Relaxed surfaces of PdAu4 (R-3m)

Miller indices refer to the conventional cell with roughly a = 2.9 Å, c = 35.4 Å. A slab's termination, or an adsorbate's site, needn't be the most stable one. Unless it was free, the lattice is the bulk crystal's, which may come from another functional.

A (0001) slab (4 Au and 1 Pd atoms), relaxed in RPBE:
5
Lattice="2.9423 0 0 -1.4712 2.5481 0 0 0 23.784" pbc="T T F"
Au 0 0 7.132
Au 1.471 0.849 9.597
Pd 0 1.699 11.892
Au 0 0 14.187
Au 1.471 0.849 16.652

A (0001) slab with H added as an adsorbate (28 Au, 1 H and 7 Pd atoms), relaxed in RPBE with the first 21 atoms held:
36
Lattice="-1.4712 7.6444 0 -7.3558 2.5481 0 0 0 23.784" pbc="T T F"
Au 0 0 5.882
Au -4.413 2.548 5.882
Au -1.471 2.548 5.882
Au -5.885 5.096 5.882
Au -2.942 5.096 5.882
Au -7.356 7.644 5.882
Au -4.413 7.644 5.882
Au -1.471 0.849 8.347
Au -5.885 3.397 8.347
Au -2.942 3.397 8.347
Au -7.356 5.946 8.347
Au -4.413 5.946 8.347
Au -1.471 5.946 8.347
Au -5.885 8.494 8.347
Pd -2.942 1.699 10.642
Pd -7.356 4.247 10.642
Pd -4.413 4.247 10.642
Pd -1.471 4.247 10.642
Pd -5.885 6.795 10.642
Pd -2.942 6.795 10.642
Pd -7.356 9.343 10.642
Au -1.467 2.545 12.946
Au -7.356 2.552 12.946
Au -5.889 5.093 12.946
Au -2.942 5.096 12.946
Au -4.424 2.552 12.96
Au -7.354 7.632 12.96
Au -4.404 7.651 12.96
Au -2.953 3.398 15.407
Au -1.468 5.933 15.407
Au -4.406 5.951 15.407
Au -5.884 8.492 15.419
Au -1.516 0.82 15.504
Au -5.838 3.371 15.504
Au -7.357 5.997 15.504
H -7.356 4.245 16.205

A (0001) slab with H added as an adsorbate (28 Au, 1 H and 7 Pd atoms), relaxed in RPBE with the first 21 atoms held:
36
Lattice="-1.4712 7.6444 0 -7.3558 2.5481 0 0 0 23.784" pbc="T T F"
Au 0 0 5.882
Au -4.413 2.548 5.882
Au -1.471 2.548 5.882
Au -5.885 5.096 5.882
Au -2.942 5.096 5.882
Au -7.356 7.644 5.882
Au -4.413 7.644 5.882
Au -1.471 0.849 8.347
Au -5.885 3.397 8.347
Au -2.942 3.397 8.347
Au -7.356 5.946 8.347
Au -4.413 5.946 8.347
Au -1.471 5.946 8.347
Au -5.885 8.494 8.347
Pd -2.942 1.699 10.642
Pd -7.356 4.247 10.642
Pd -4.413 4.247 10.642
Pd -1.471 4.247 10.642
Pd -5.885 6.795 10.642
Pd -2.942 6.795 10.642
Pd -7.356 9.343 10.642
Au 0 0 12.931
Au -1.471 2.536 12.955
Au -4.425 2.554 12.955
Au -5.886 5.089 12.955
Au -2.932 5.103 12.955
Au -7.362 7.649 12.955
Au -4.406 7.647 12.955
Au -2.942 3.397 15.402
Au -4.435 5.921 15.41
Au -7.366 5.977 15.41
Au -5.852 8.487 15.41
Au -1.496 0.865 15.51
Au -5.859 3.411 15.51
Au -1.472 5.917 15.51
H 0 0 16.286

A (0001) slab with H added as an adsorbate (28 Au, 1 H and 7 Pd atoms), relaxed in RPBE with the first 21 atoms held:
36
Lattice="-1.4712 7.6444 0 -7.3558 2.5481 0 0 0 23.784" pbc="T T F"
Au 0 0 5.882
Au -4.413 2.548 5.882
Au -1.471 2.548 5.882
Au -5.885 5.096 5.882
Au -2.942 5.096 5.882
Au -7.356 7.644 5.882
Au -4.413 7.644 5.882
Au -1.471 0.849 8.347
Au -5.885 3.397 8.347
Au -2.942 3.397 8.347
Au -7.356 5.946 8.347
Au -4.413 5.946 8.347
Au -1.471 5.946 8.347
Au -5.885 8.494 8.347
Pd -2.942 1.699 10.642
Pd -7.356 4.247 10.642
Pd -4.413 4.247 10.642
Pd -1.471 4.247 10.642
Pd -5.885 6.795 10.642
Pd -2.942 6.795 10.642
Pd -7.356 9.343 10.642
Au -1.471 2.545 12.943
Au -2.945 5.098 12.943
Au -7.353 7.646 12.943
Au -4.413 7.644 12.941
Au -7.339 2.556 12.957
Au -4.429 2.558 12.957
Au -5.886 5.078 12.957
Au -1.491 0.857 15.4
Au -2.926 3.395 15.401
Au -1.482 5.932 15.401
Au -7.362 5.961 15.401
Au -4.397 5.959 15.4
Au -5.881 8.472 15.4
Au -5.885 3.397 15.489
H -5.885 3.397 17.086

A (0001) slab with S added as an adsorbate (28 Au, 7 Pd and 1 S atoms), relaxed in RPBE with the first 21 atoms held:
36
Lattice="-1.4712 7.6444 0 -7.3558 2.5481 0 0 0 23.784" pbc="T T F"
Au 0 0 5.882
Au -4.413 2.548 5.882
Au -1.471 2.548 5.882
Au -5.885 5.096 5.882
Au -2.942 5.096 5.882
Au -7.356 7.644 5.882
Au -4.413 7.644 5.882
Au -1.471 0.849 8.347
Au -5.885 3.397 8.347
Au -2.942 3.397 8.347
Au -7.356 5.946 8.347
Au -4.413 5.946 8.347
Au -1.471 5.946 8.347
Au -5.885 8.494 8.347
Pd -2.942 1.699 10.642
Pd -7.356 4.247 10.642
Pd -4.413 4.247 10.642
Pd -1.471 4.247 10.642
Pd -5.885 6.795 10.642
Pd -2.942 6.795 10.642
Pd -7.356 9.343 10.642
Au -1.457 2.533 12.95
Au -7.349 2.568 12.95
Au -5.905 5.092 12.95
Au -2.942 5.096 12.914
Au -4.437 2.564 12.959
Au -7.358 7.616 12.959
Au -4.388 7.657 12.959
Au -2.902 3.411 15.344
Au -4.422 5.905 15.344
Au -1.503 5.974 15.344
Au -5.885 8.494 15.352
Au -1.617 0.752 15.534
Au -5.728 3.319 15.534
Au -7.367 6.121 15.534
S -7.356 4.247 17.036

A (0001) slab with S added as an adsorbate (28 Au, 7 Pd and 1 S atoms), relaxed in RPBE with the first 21 atoms held:
36
Lattice="-1.4712 7.6444 0 -7.3558 2.5481 0 0 0 23.784" pbc="T T F"
Au 0 0 5.882
Au -4.413 2.548 5.882
Au -1.471 2.548 5.882
Au -5.885 5.096 5.882
Au -2.942 5.096 5.882
Au -7.356 7.644 5.882
Au -4.413 7.644 5.882
Au -1.471 0.849 8.347
Au -5.885 3.397 8.347
Au -2.942 3.397 8.347
Au -7.356 5.946 8.347
Au -4.413 5.946 8.347
Au -1.471 5.946 8.347
Au -5.885 8.494 8.347
Pd -2.942 1.699 10.642
Pd -7.356 4.247 10.642
Pd -4.413 4.247 10.642
Pd -1.471 4.247 10.642
Pd -5.885 6.795 10.642
Pd -2.942 6.795 10.642
Pd -7.356 9.343 10.642
Au -1.465 2.513 12.942
Au -4.447 2.56 12.942
Au -5.868 5.075 12.945
Au -2.915 5.119 12.942
Au -7.383 7.641 12.945
Au -4.403 7.669 12.945
Au 0 0 12.982
Au -2.942 3.397 15.308
Au -7.337 5.936 15.35
Au -4.414 5.966 15.35
Au -5.902 8.483 15.35
Au -1.612 0.913 15.604
Au -5.759 3.487 15.604
Au -1.456 5.792 15.604
S 0 0 17.136
